Relaxed structures: Fm-3m Co2MnSi(211) on R-3m KLaTe2(0001)

2 cells of Co2MnSi(211) on 4 of KLaTe2(0001), with [01-1] along [1-100]; the film is strained by +3.1% and −2.8% in the plane and −0.2% along its normal. The learned potential PET-MAD placed the film on the substrate, for up to three pairs of terminations. DFT then relaxed up to 6 Å on each side of the interface, with the rest of the substrate held and the rest of the film rigid, and the same atoms of each slab alone.

The interface (44 Co, 12 K, 12 La, 22 Mn, 22 Si and 24 Te atoms), relaxed in r2SCAN+rVV10:
136
Lattice="-7.0376 -4.0632 0 4.6917 -8.1263 0 0 0 50.4" pbc="T T F"
K -0.028 -8.145 6.583
K -2.374 -4.082 6.583
Te -2.362 -9.494 8.507
Te -4.708 -5.43 8.507
Te 0.013 -5.412 8.47
Te -2.333 -1.349 8.47
La -2.369 -6.787 10.275
La 2.365 -6.765 10.253
La -4.714 -2.724 10.275
La 0.019 -2.702 10.253
Te 0 -8.126 12.033
Te -2.346 -4.063 12.033
Te 2.346 -4.063 12.033
Te 0 0 12.033
K -2.346 -9.481 14.296
K -4.692 -5.418 14.296
K 0 -5.418 14.296
K -2.346 -1.354 14.296
Te -2.346 -6.772 16.56
Te 2.346 -6.772 16.56
Te -4.692 -2.709 16.56
Te 0 -2.709 16.56
La 0 -8.126 18.34
La -2.346 -4.063 18.34
La 2.346 -4.063 18.34
La 0 0 18.34
Te -2.346 -9.481 20.12
Te -4.692 -5.418 20.12
Te 0 -5.418 20.12
Te -2.346 -1.354 20.12
K -2.346 -6.772 22.383
K 2.346 -6.772 22.383
K -4.692 -2.709 22.383
K 0 -2.709 22.383
Te 0 -8.126 24.647
Te -2.346 -4.063 24.647
Te 2.346 -4.063 24.647
Te 0 0 24.647
La -2.394 -9.47 26.383
La 2.393 -9.451 26.424
La -4.703 -5.464 26.381
La 0.018 -5.407 26.505
Te -0.094 -10.884 27.903
Te -2.447 -6.843 28.301
Te 0.155 -2.674 28.346
Te 2.441 -6.652 28.377
K -2.424 -3.893 29.642
K 0.115 -8.306 29.699
Mn -2.682 -6.888 31.465
Co 2.201 -6.836 31.514
Mn 0.738 -4.843 31.519
Co -0.352 -2.681 31.533
Co -1.728 -9.142 31.733
Si -0.39 -10.988 31.839
Si 3.103 -8.91 31.844
Co -4.009 -4.867 31.763
Co 0.903 -9.178 32.691
Co -4.881 -7.209 32.717
Co -1.388 -5.176 32.725
Mn -2.551 -3.121 32.717
Co -2.578 -11.237 32.758
Si -0.235 -7.179 32.77
Mn -6.102 -5.176 32.804
Si -3.773 -9.23 32.858
Si -0.022 -3.476 33.848
Co -2.366 -7.534 33.86
Mn 2.303 -7.531 33.873
Si -3.518 -5.525 33.925
Co 1.136 -5.491 33.852
Mn -1.182 -9.579 33.959
Co -4.687 -3.504 33.989
Co -1.194 -1.471 33.97
Mn -4.51 -7.892 35.025
Co 0.188 -7.897 35.038
Mn -0.992 -5.855 35.024
Co -2.168 -3.806 35.038
Si -2.166 -11.956 35.063
Co -3.336 -9.949 35.06
Si 1.349 -9.917 35.051
Co -5.694 -5.854 35.062
Co -0.795 -10.264 36.217
Si -1.965 -8.236 36.17
Co 2.713 -8.223 36.185
Co -3.125 -6.228 36.167
Si 1.546 -6.204 36.168
Mn -4.299 -4.187 36.213
Co 0.389 -4.189 36.156
Mn -0.791 -2.153 36.206
Mn -2.937 -10.62 37.318
Co -4.109 -8.589 37.318
Mn 0.582 -8.589 37.318
Si -5.282 -6.557 37.318
Co -0.591 -6.557 37.318
Co -6.455 -4.526 37.318
Si -1.764 -4.526 37.318
Co -2.937 -2.494 37.318
Si -0.395 -10.959 38.453
Co -1.568 -8.927 38.453
Si 3.123 -8.927 38.453
Mn -2.741 -6.896 38.453
Co 1.951 -6.896 38.453
Co -3.914 -4.864 38.453
Mn 0.778 -4.864 38.453
Co -0.395 -2.833 38.453
Co -2.546 -11.297 39.589
Si -3.719 -9.266 39.589
Co 0.973 -9.266 39.589
Co -4.891 -7.234 39.589
Si -0.2 -7.234 39.589
Mn -6.064 -5.203 39.589
Co -1.373 -5.203 39.589
Mn -2.546 -3.171 39.589
Mn -1.177 -9.605 40.724
Co -2.35 -7.573 40.724
Mn 2.342 -7.573 40.724
Si -3.523 -5.541 40.724
Co 1.169 -5.541 40.724
Co -4.696 -3.51 40.724
Si -0.004 -3.51 40.724
Co -1.177 -1.478 40.724
Si -2.155 -11.975 41.86
Co -3.328 -9.943 41.86
Si 1.364 -9.943 41.86
Mn -4.5 -7.912 41.86
Co 0.191 -7.912 41.86
Co -5.673 -5.88 41.86
Mn -0.982 -5.88 41.86
Co -2.155 -3.848 41.86
Co -0.786 -10.282 42.996
Si -1.959 -8.25 42.996
Co 2.733 -8.25 42.996
Co -3.132 -6.219 42.996
Si 1.56 -6.219 42.996
Mn -4.305 -4.187 42.996
Co 0.387 -4.187 42.996
Mn -0.786 -2.155 42.996

The strained slab of Fm-3m Co2MnSi(211) alone (44 Co, 22 Mn and 22 Si atoms), relaxed in r2SCAN+rVV10:
88
Lattice="-7.0376 -4.0632 0 4.6917 -8.1263 0 0 0 25.6" pbc="T T F"
Mn -2.876 -6.989 7.086
Mn 0.643 -4.957 7.086
Co -4.08 -4.905 7.135
Co -0.561 -2.873 7.135
Co -1.663 -9.091 7.162
Co 1.856 -7.059 7.162
Si -0.528 -11.057 7.331
Si 2.991 -9.025 7.331
Co -2.726 -11.312 8.191
Co 0.793 -9.28 8.191
Co -5.033 -7.316 8.218
Mn -6.219 -5.264 8.214
Co -1.515 -5.284 8.218
Mn -2.7 -3.232 8.214
Si -3.872 -9.329 8.26
Si -0.353 -7.297 8.26
Mn -1.322 -9.681 9.417
Co -2.501 -7.64 9.385
Mn 2.197 -7.65 9.417
Si -3.665 -5.622 9.38
Co 1.018 -5.608 9.385
Si -0.147 -3.591 9.38
Co -4.828 -3.609 9.454
Co -1.309 -1.577 9.454
Si -2.3 -12.051 10.525
Co -3.461 -10.04 10.532
Si 1.219 -10.02 10.525
Mn -4.643 -7.992 10.512
Co 0.058 -8.008 10.532
Mn -1.124 -5.961 10.512
Co -5.824 -5.946 10.523
Co -2.305 -3.915 10.523
Co -3.259 -6.327 11.65
Co 0.26 -4.296 11.65
Co -0.927 -10.365 11.69
Si -2.095 -8.342 11.662
Co 2.592 -8.334 11.69
Si 1.424 -6.311 11.662
Mn -4.435 -4.29 11.689
Mn -0.916 -2.258 11.689
Mn -3.067 -10.722 12.8
Co -4.24 -8.691 12.8
Mn 0.452 -8.691 12.8
Si -5.413 -6.659 12.8
Co -0.721 -6.659 12.8
Co -6.586 -4.627 12.8
Si -1.894 -4.627 12.8
Co -3.067 -2.596 12.8
Si -0.526 -11.061 13.936
Co -1.699 -9.029 13.936
Si 2.993 -9.029 13.936
Mn -2.872 -6.997 13.936
Co 1.82 -6.997 13.936
Co -4.045 -4.966 13.936
Mn 0.647 -4.966 13.936
Co -0.526 -2.934 13.936
Co -2.676 -11.399 15.071
Si -3.849 -9.368 15.071
Co 0.843 -9.368 15.071
Co -5.022 -7.336 15.071
Si -0.33 -7.336 15.071
Mn -6.195 -5.304 15.071
Co -1.503 -5.304 15.071
Mn -2.676 -3.273 15.071
Mn -1.308 -9.706 16.207
Co -2.481 -7.675 16.207
Mn 2.211 -7.675 16.207
Si -3.653 -5.643 16.207
Co 1.038 -5.643 16.207
Co -4.826 -3.611 16.207
Si -0.135 -3.611 16.207
Co -1.308 -1.58 16.207
Si -2.285 -12.076 17.342
Co -3.458 -10.045 17.342
Si 1.234 -10.045 17.342
Mn -4.631 -8.013 17.342
Co 0.061 -8.013 17.342
Co -5.804 -5.982 17.342
Mn -1.112 -5.982 17.342
Co -2.285 -3.95 17.342
Co -0.917 -10.383 18.478
Si -2.09 -8.352 18.478
Co 2.602 -8.352 18.478
Co -3.262 -6.32 18.478
Si 1.429 -6.32 18.478
Mn -4.435 -4.289 18.478
Co 0.256 -4.289 18.478
Mn -0.917 -2.257 18.478
